Relaxed crystal structures

YVO4 (P4/nbm), relaxed in r2SCAN:
{"group": "P4/nbm", "origin": 2, "cell": {"a": 5.442, "c": 4.735}, "sites": [["Y", "2a", 0.25, 0.25, 0], ["V", "2d", 0.75, 0.25, 0.5], ["O", "8m", 0.0795, 0.9205, 0.2618]]}

YVO4 (Cmc21), relaxed in r2SCAN:
{"group": "Cmc2_1", "cell": {"a": 3.627, "b": 13.795, "c": 5.507}, "sites": [["Y", "4a", 0, 0.1683, 0.1676], ["V", "4a", 0, 0.4132, 0.2218], ["O", "4a", 0, 0.2964, 0.4423], ["O", "4a", 0, 0.3448, 0.967], ["O", "4a", 0, 0.4698, 0.6175], ["O", "4a", 0, 0.0882, 0.7914]]}
